Relaxed structures from a DFT study of the fcc Cu(111) / 2 atomic planes of hcp Ru(0001) / fcc Cu(111) junction

They can include metastable forms and reference structures, such as a clean host or a free molecule. Learned potentials proposed many of the starting structures, and made any amorphous part.

The stack (Cu40Ru8), relaxed in r2SCAN under constraints:
48
Lattice="5.0567 0 0 -2.5284 4.3793 0 0 0 37" pbc="T T F"
Cu 0 1.46 6.5
Cu 2.528 1.46 6.5
Cu -1.264 3.649 6.5
Cu 1.264 3.649 6.5
Cu 1.264 0.73 8.564
Cu 3.793 0.73 8.564
Cu 0 2.92 8.564
Cu 2.528 2.92 8.564
Cu 1.275 2.177 10.598
Cu 3.784 2.189 10.646
Cu -2.518 4.366 10.598
Cu -0.009 4.379 10.646
Cu 0.033 1.429 12.606
Cu 1.297 3.619 12.606
Cu 2.518 1.452 12.792
Cu -1.274 3.642 12.792
Cu 3.986 0.611 14.593
Cu 0.193 2.8 14.593
Cu 1.444 0.618 15.093
Cu 2.708 2.807 15.093
Ru -0.467 1.722 16.81
Ru 0.797 3.911 16.81
Ru 2.062 1.721 17.522
Ru -1.731 3.911 17.522
Ru 3.956 0.628 19.089
Ru 0.164 2.817 19.089
Ru 1.427 0.628 19.801
Ru 2.692 2.817 19.801
Cu -0.491 1.735 21.521
Cu 0.774 3.925 21.521
Cu 2.023 1.743 22.016
Cu -1.77 3.933 22.016
Cu 3.471 0.912 23.825
Cu -0.322 3.101 23.825
Cu 0.899 0.936 23.998
Cu 2.163 3.125 23.998
Cu 2.198 0.177 25.964
Cu 4.709 0.189 26.01
Cu 0.916 2.379 26.01
Cu 3.463 2.367 25.964
Cu -0.341 1.636 28.044
Cu 2.187 1.636 28.044
Cu -1.606 3.826 28.044
Cu 0.923 3.826 28.044
Cu 0.923 0.907 30.108
Cu 3.451 0.907 30.108
Cu -0.341 3.096 30.108
Cu 2.187 3.096 30.108

The stack (Cu40Ru8), relaxed in r2SCAN under constraints:
48
Lattice="5.0567 0 0 -2.5284 4.3793 0 0 0 37" pbc="T T F"
Cu 0 1.46 6.5
Cu 2.528 1.46 6.5
Cu -1.264 3.649 6.5
Cu 1.264 3.649 6.5
Cu 1.264 0.73 8.564
Cu 3.793 0.73 8.564
Cu 0 2.92 8.564
Cu 2.528 2.92 8.564
Cu 1.27 2.176 10.598
Cu 3.781 2.189 10.644
Cu -0.012 4.378 10.644
Cu 2.535 4.366 10.598
Cu 0.024 1.428 12.607
Cu 1.288 3.618 12.607
Cu 2.509 1.453 12.783
Cu -1.283 3.643 12.783
Cu 3.961 0.617 14.589
Cu 0.168 2.807 14.589
Cu 1.418 0.625 15.084
Cu 2.682 2.815 15.084
Ru -0.502 1.735 16.804
Ru 0.762 3.924 16.804
Ru 2.029 1.733 17.515
Ru -1.764 3.923 17.515
Ru 3.925 0.638 19.085
Ru 0.133 2.828 19.085
Ru 1.394 0.64 19.796
Ru 2.658 2.83 19.796
Cu -0.484 1.724 21.514
Cu 0.78 3.913 21.513
Cu 2.057 1.716 22.01
Cu -1.735 3.906 22.01
Cu 4.384 0.374 23.818
Cu 0.591 2.563 23.818
Cu 1.887 0.354 24.001
Cu 3.151 2.544 24.001
Cu -0.629 1.8 25.975
Cu 1.88 1.811 26.005
Cu -1.913 4.001 26.005
Cu 0.635 3.99 25.975
Cu 0.624 1.069 28.045
Cu 3.153 1.069 28.045
Cu -0.64 3.259 28.045
Cu 1.889 3.259 28.045
Cu 1.889 0.339 30.109
Cu 4.417 0.339 30.109
Cu 0.624 2.529 30.109
Cu 3.153 2.529 30.109

The stack (Cu40Ru8), relaxed in r2SCAN under constraints:
48
Lattice="5.0567 0 0 -2.5284 4.3793 0 0 0 37" pbc="T T F"
Cu 0 1.46 6.5
Cu 2.528 1.46 6.5
Cu -1.264 3.649 6.5
Cu 1.264 3.649 6.5
Cu 1.264 0.73 8.564
Cu 3.793 0.73 8.564
Cu 0 2.92 8.564
Cu 2.528 2.92 8.564
Cu 1.277 2.189 10.635
Cu 3.785 2.177 10.605
Cu 0.013 4.379 10.635
Cu 2.521 4.367 10.605
Cu 0.001 1.444 12.608
Cu -1.263 3.633 12.608
Cu 2.499 1.426 12.797
Cu 1.234 3.616 12.797
Cu 0.183 0.087 14.602
Cu -1.082 2.276 14.602
Cu 2.699 0.08 15.101
Cu 1.434 2.27 15.101
Ru -0.477 1.166 16.818
Ru -1.741 3.355 16.818
Ru 2.054 1.167 17.529
Ru 0.79 3.357 17.529
Ru 0.158 0.072 19.097
Ru -1.106 2.262 19.097
Ru 2.684 0.071 19.808
Ru 1.42 2.261 19.808
Cu -0.453 1.18 21.529
Cu -1.718 3.37 21.529
Cu 2.089 1.188 22.021
Cu 0.825 3.377 22.021
Cu 0.633 0.35 23.835
Cu -0.631 2.54 23.835
Cu 3.195 0.369 24.011
Cu 1.931 2.558 24.011
Cu -0.588 1.114 25.989
Cu 1.922 1.103 26.017
Cu -1.852 3.304 25.989
Cu 0.658 3.293 26.017
Cu 0.666 1.847 28.059
Cu 3.195 1.847 28.059
Cu -0.598 4.037 28.059
Cu 1.931 4.037 28.059
Cu 0.666 0.388 30.123
Cu 3.195 0.388 30.123
Cu -0.598 2.577 30.123
Cu 1.931 2.577 30.123

The stack (Cu40Ru8), relaxed in r2SCAN under constraints:
48
Lattice="5.0567 0 0 -2.5284 4.3793 0 0 0 37" pbc="T T F"
Cu 0 1.46 6.5
Cu 2.528 1.46 6.5
Cu -1.264 3.649 6.5
Cu 1.264 3.649 6.5
Cu 1.264 0.73 8.564
Cu 3.793 0.73 8.564
Cu 0 2.92 8.564
Cu 2.528 2.92 8.564
Cu 1.26 2.182 10.621
Cu 3.789 2.182 10.621
Cu -0.004 4.372 10.621
Cu 2.525 4.372 10.621
Cu -0.007 1.445 12.684
Cu 2.521 1.445 12.684
Cu -1.272 3.635 12.684
Cu 1.257 3.635 12.684
Cu 1.253 0.717 14.749
Cu 3.781 0.717 14.749
Cu -0.012 2.906 14.749
Cu 2.517 2.906 14.749
Ru 1.25 2.18 16.982
Ru 3.779 2.18 16.982
Ru -0.014 4.369 16.982
Ru 2.515 4.369 16.982
Ru 1.25 0.722 19.122
Ru 3.779 0.722 19.122
Ru -0.014 2.912 19.122
Ru 2.514 2.912 19.122
Cu 1.252 2.187 21.355
Cu 3.781 2.187 21.355
Cu -0.012 4.377 21.355
Cu 2.516 4.377 21.355
Cu -0.008 1.461 23.42
Cu 2.52 1.461 23.42
Cu -1.273 3.651 23.42
Cu 1.256 3.651 23.42
Cu 1.259 0.727 25.483
Cu 3.787 0.727 25.483
Cu -0.005 2.917 25.483
Cu 2.523 2.917 25.483
Cu 1.262 2.181 27.539
Cu 3.79 2.181 27.539
Cu -0.002 4.371 27.539
Cu 2.526 4.371 27.539
Cu -0.002 1.452 29.604
Cu 2.526 1.452 29.604
Cu -1.266 3.641 29.604
Cu 1.262 3.641 29.604

The stack (Cu40Ru8), relaxed in r2SCAN under constraints:
48
Lattice="5.0567 0 0 -2.5284 4.3793 0 0 0 37" pbc="T T F"
Cu 0 1.46 6.5
Cu 2.528 1.46 6.5
Cu -1.264 3.649 6.5
Cu 1.264 3.649 6.5
Cu 1.264 0.73 8.564
Cu 3.793 0.73 8.564
Cu 0 2.92 8.564
Cu 2.528 2.92 8.564
Cu 1.264 2.186 10.621
Cu 3.793 2.186 10.621
Cu 0 4.375 10.621
Cu 2.528 4.375 10.621
Cu 0 1.452 12.683
Cu 2.528 1.452 12.683
Cu -1.264 3.642 12.683
Cu 1.264 3.642 12.683
Cu 1.264 0.728 14.751
Cu 3.793 0.728 14.751
Cu 0 2.918 14.751
Cu 2.529 2.918 14.751
Ru 0 1.454 16.988
Ru 2.529 1.454 16.988
Ru -1.264 3.643 16.988
Ru 1.264 3.643 16.988
Ru 1.265 0.722 19.125
Ru 3.793 0.722 19.125
Ru 0.001 2.911 19.125
Ru 2.529 2.911 19.125
Cu 0 1.448 21.359
Cu 2.528 1.448 21.359
Cu -1.264 3.637 21.359
Cu 1.264 3.637 21.359
Cu 1.263 2.175 23.424
Cu 3.792 2.175 23.424
Cu -0.001 4.364 23.424
Cu 2.528 4.364 23.424
Cu 1.263 0.721 25.487
Cu 3.791 0.721 25.487
Cu -0.001 2.911 25.487
Cu 2.527 2.911 25.487
Cu -0.002 1.458 27.544
Cu 2.527 1.458 27.544
Cu -1.266 3.648 27.544
Cu 1.263 3.648 27.544
Cu 1.263 2.188 29.608
Cu 3.791 2.188 29.608
Cu -0.002 4.378 29.608
Cu 2.527 4.378 29.608

The stack (Cu40Ru8), relaxed in r2SCAN under constraints:
48
Lattice="5.0567 0 0 -2.5284 4.3793 0 0 0 37" pbc="T T F"
Cu 0 1.46 6.5
Cu 2.528 1.46 6.5
Cu -1.264 3.649 6.5
Cu 1.264 3.649 6.5
Cu 1.264 0.73 8.564
Cu 3.793 0.73 8.564
Cu 0 2.92 8.564
Cu 2.528 2.92 8.564
Cu 1.264 2.183 10.621
Cu 3.792 2.183 10.621
Cu 0 4.373 10.621
Cu 2.528 4.373 10.621
Cu 0 1.447 12.684
Cu 2.528 1.447 12.684
Cu -1.264 3.636 12.684
Cu 1.264 3.636 12.684
Cu 1.264 0.719 14.749
Cu 3.793 0.719 14.749
Cu 0 2.909 14.749
Cu 2.529 2.909 14.749
Ru 1.265 2.183 16.983
Ru 3.793 2.183 16.983
Ru 0.001 4.372 16.983
Ru 2.529 4.372 16.983
Ru 1.265 0.725 19.12
Ru 3.793 0.725 19.12
Ru 0.001 2.915 19.12
Ru 2.529 2.915 19.12
Cu 0 0 21.357
Cu 2.529 0 21.357
Cu -1.264 2.19 21.357
Cu 1.264 2.19 21.357
Cu 1.263 0.725 23.426
Cu 3.791 0.725 23.426
Cu -0.001 2.915 23.426
Cu 2.527 2.915 23.426
Cu -0.002 1.459 25.488
Cu 2.526 1.459 25.488
Cu -1.266 3.649 25.488
Cu 1.262 3.649 25.488
Cu -0.003 0.005 27.544
Cu 2.525 0.005 27.544
Cu -1.267 2.194 27.544
Cu 1.261 2.194 27.544
Cu 1.261 0.735 29.609
Cu 3.79 0.735 29.609
Cu -0.003 2.924 29.609
Cu 2.525 2.924 29.609

One of the parted halves (Cu20Ru8), relaxed in r2SCAN with the first 8 atoms held:
28
Lattice="5.0567 0 0 -2.5284 4.3793 0 0 0 37" pbc="T T F"
Cu 0 1.46 6.5
Cu 2.528 1.46 6.5
Cu -1.264 3.649 6.5
Cu 1.264 3.649 6.5
Cu 1.264 0.73 8.564
Cu 3.793 0.73 8.564
Cu 0 2.92 8.564
Cu 2.528 2.92 8.564
Cu 1.276 2.175 10.598
Cu 3.787 2.186 10.644
Cu -2.516 4.364 10.598
Cu -0.006 4.376 10.644
Cu 0.036 1.424 12.611
Cu 1.301 3.613 12.611
Cu 2.521 1.447 12.78
Cu -1.271 3.637 12.78
Cu 3.968 0.617 14.594
Cu 0.176 2.807 14.594
Cu 1.424 0.625 15.075
Cu 2.689 2.815 15.075
Ru -0.493 1.733 16.807
Ru 0.771 3.923 16.807
Ru 2.036 1.733 17.505
Ru -1.757 3.923 17.505
Ru 3.934 0.637 19.106
Ru 0.141 2.827 19.106
Ru 1.403 0.639 19.732
Ru 2.668 2.827 19.733

One of the parted halves (Cu20), relaxed in r2SCAN with the first 8 atoms held:
20
Lattice="5.0567 0 0 -2.5284 4.3793 0 0 0 37" pbc="T T F"
Cu -0.341 1.636 28.044
Cu 2.187 1.636 28.044
Cu -1.606 3.826 28.044
Cu 0.923 3.826 28.044
Cu 0.923 0.907 30.108
Cu 3.451 0.907 30.108
Cu -0.341 3.096 30.108
Cu 2.187 3.096 30.108
Cu -0.342 1.642 21.879
Cu 2.186 1.642 21.879
Cu -1.606 3.832 21.88
Cu 0.922 3.832 21.879
Cu 0.922 0.918 23.925
Cu 3.45 0.917 23.925
Cu -0.344 3.107 23.925
Cu 2.186 3.108 23.925
Cu 2.186 0.182 25.985
Cu 4.715 0.182 25.985
Cu 0.922 2.372 25.985
Cu 3.45 2.371 25.985
